Relaxed point defects in Ga4SeS3 (R3m)

Each is one defect in a periodic cell, named by the atoms that it adds and removes. Nearby atoms may have rearranged, and its site needn't be the most stable one. Unless it was free, the lattice is the bulk crystal's, which may come from another functional.

S in place of one Se atom (Ga32S25Se7, charge -2), relaxed in r2SCAN+rVV10:
64
Lattice="-7.2457 -4.1833 7.8497 0 8.3667 7.8497 -7.2457 4.1833 -7.8497" pbc="T T T"
Ga -7.274 4.193 -6.618
S -9.071 3.135 -5.563
S -5.445 3.157 -5.57
S -7.248 6.305 -5.601
Se -3.671 1.969 -2.369
Se -10.89 2.099 -2.429
Se -7.258 8.364 -2.392
S -9.034 5.186 -2.28
S -5.463 5.18 -2.28
S -7.253 2.009 -2.216
Ga -9.036 3.127 -1.217
Ga -5.465 3.103 -1.2
Ga -7.251 6.235 -1.217
Ga -10.896 -0.004 1.197
Ga -12.723 3.198 1.176
Ga -9.04 3.182 1.206
Ga -5.45 3.158 1.235
Ga -1.791 3.209 1.203
Ga -10.871 6.348 1.173
Ga -7.228 6.261 1.219
Ga -3.609 6.287 1.178
Ga -5.381 9.443 1.217
Ga -3.743 -0.083 1.312
Ga -7.209 -0.002 1.284
Ga -9.126 9.388 1.276
S -9.1 -1.053 2.219
S -9.059 5.249 2.239
S -12.706 5.291 2.176
S -1.765 5.311 2.203
S -3.564 8.381 2.211
S -7.273 2.128 2.264
S -5.411 5.247 2.269
Se -10.894 2.123 2.391
Se -3.592 2.143 2.429
S -10.795 8.279 2.428
Se -7.189 8.37 2.433
S -5.515 -0.848 2.597
S -7.499 4.102 5.228
S -9.104 0.987 5.539
S -3.547 4.133 5.458
S -7.287 -2.115 5.586
S -5.466 1.081 5.567
S -10.92 4.164 5.555
S -5.519 7.099 5.638
S -12.725 7.314 5.58
S -9.081 7.309 5.599
S -1.883 7.279 5.672
Ga -7.285 2.208 6.531
Ga -9.048 5.162 6.534
Ga -9.097 -1.062 6.627
Ga -5.5 -1.006 6.599
Ga -10.885 2.057 6.585
Ga -3.627 2.119 6.588
Ga -12.672 5.232 6.639
Ga -10.903 8.338 6.615
Ga -5.546 4.768 6.681
Ga -1.923 5.183 6.694
Ga -3.787 8.147 6.744
Ga -7.217 8.251 6.688
Ga -7.203 2.258 8.958
Ga -8.989 5.238 8.984
Ga -5.051 5.525 9.006
Se -7.122 4.325 10.198
Ga -7.299 4.164 14.499

One interstitial Ga atom (Ga65S48Se16, charge +2, atomic moments summing to 0.7 μB), relaxed in r2SCAN+rVV10:
129
Lattice="-7.2457 -12.55 0 -14.4915 0 0 -7.2457 -4.1833 -15.6994" pbc="T T T"
Ga -23.522 -13.576 -14.456
Ga -12.71 -13.576 -14.455
Ga -18.114 -10.457 -14.47
Ga -18.115 -4.213 -14.457
Ga -19.942 -13.575 -14.448
Ga -16.286 -13.579 -14.448
Ga -21.732 -10.482 -14.449
Ga -14.495 -10.483 -14.448
Ga -10.867 -10.467 -14.421
Ga -19.904 -7.313 -14.449
Ga -16.326 -7.312 -14.449
Ga -14.494 -4.179 -14.423
Ga -7.243 -4.181 -14.423
Ga -12.674 -7.321 -14.335
Ga -9.066 -7.319 -14.339
Ga -10.867 -4.188 -14.33
S -21.735 -14.639 -13.396
S -14.496 -14.64 -13.394
S -23.543 -11.504 -13.389
S -19.92 -11.498 -13.399
S -16.31 -11.5 -13.403
S -12.685 -11.503 -13.387
S -18.115 -8.372 -13.403
S -19.926 -5.231 -13.395
S -16.304 -5.229 -13.394
Se -25.361 -14.64 -13.261
S -10.869 -8.392 -13.338
S -12.702 -5.218 -13.342
S -9.039 -5.22 -13.338
Se -18.117 -14.604 -13.193
Se -21.709 -8.384 -13.197
Se -14.524 -8.384 -13.196
Se -21.726 -12.541 -10.285
Se -14.503 -12.54 -10.29
Se -18.114 -6.288 -10.279
Se -10.867 -6.274 -10.266
S -10.87 -12.497 -10.205
S -16.259 -3.159 -10.204
S -5.483 -3.16 -10.208
S -18.114 -12.542 -10.104
S -19.922 -9.416 -10.101
S -16.308 -9.417 -10.108
S -12.679 -9.401 -10.124
S -9.059 -9.403 -10.124
S -14.483 -6.277 -10.119
S -7.254 -6.277 -10.118
S -12.673 -3.142 -10.125
S -9.066 -3.141 -10.123
Ga -25.364 -14.64 -9.322
Ga -21.73 -14.663 -9.101
Ga -14.499 -14.661 -9.1
Ga -18.114 -14.637 -9.061
Ga -23.567 -11.486 -9.1
Ga -12.662 -11.485 -9.101
Ga -21.737 -8.369 -9.058
Ga -14.494 -8.37 -9.061
Ga -10.868 -8.391 -9.055
Ga -19.95 -5.216 -9.098
Ga -16.277 -5.216 -9.099
Ga -12.698 -5.216 -9.056
Ga -9.035 -5.213 -9.054
Ga -19.897 -11.49 -9.042
Ga -16.326 -11.489 -9.044
Ga -18.112 -8.401 -9.043
Ga -3.629 -2.098 -6.929
Ga -12.719 -11.462 -6.657
Ga -9.021 -11.463 -6.655
Ga -16.285 -5.276 -6.655
Ga -5.451 -5.275 -6.653
Ga -14.446 -2.087 -6.655
Ga -7.291 -2.085 -6.656
Ga -19.889 -11.482 -6.604
Ga -16.341 -11.482 -6.603
Ga -18.115 -8.404 -6.604
Ga -14.493 -8.368 -6.621
Ga -10.869 -8.385 -6.621
Ga -7.245 -8.366 -6.618
Ga -12.695 -5.219 -6.622
Ga -9.038 -5.216 -6.621
Ga -10.867 -2.093 -6.621
S -10.871 -12.619 -5.712
S -16.369 -3.103 -5.703
S -5.376 -3.105 -5.694
S -12.681 -9.415 -5.562
S -9.059 -9.416 -5.56
S -14.495 -6.271 -5.565
S -7.242 -6.27 -5.562
S -12.687 -3.135 -5.564
S -9.051 -3.133 -5.562
S -18.117 -12.562 -5.547
S -19.933 -9.407 -5.548
S -16.3 -9.406 -5.546
Se -21.738 -12.555 -5.399
Se -14.493 -12.554 -5.398
Se -18.114 -6.27 -5.397
Se -10.868 -6.273 -5.398
Ga -3.629 -2.063 -3.866
Se -18.114 -10.455 -2.415
Se -10.867 -10.479 -2.4
Se -14.508 -4.17 -2.401
Se -7.227 -4.17 -2.398
S -7.246 -10.453 -2.25
S -16.301 -7.317 -2.255
S -12.685 -7.323 -2.26
S -9.052 -7.321 -2.254
S -5.434 -7.318 -2.257
S -10.868 -4.172 -2.257
S -12.679 -1.044 -2.254
S -9.059 -1.042 -2.255
S -14.49 -10.452 -2.248
S -3.623 -4.145 -2.128
S -5.398 -1.063 -2.121
S -1.846 -1.06 -2.132
Ga -18.114 -12.566 -1.195
Ga -21.675 -12.512 -1.171
Ga -14.553 -12.513 -1.173
Ga -19.94 -9.397 -1.195
Ga -16.288 -9.396 -1.194
Ga -12.698 -9.392 -1.188
Ga -9.034 -9.393 -1.187
Ga -18.114 -6.342 -1.168
Ga -14.486 -6.301 -1.19
Ga -10.87 -6.271 -1.208
Ga -7.245 -6.301 -1.189
Ga -12.653 -3.123 -1.188
Ga -9.081 -3.122 -1.189
Ga -10.863 -12.499 -1.052
Ga -16.262 -3.158 -1.061
Ga -5.469 -3.164 -1.056
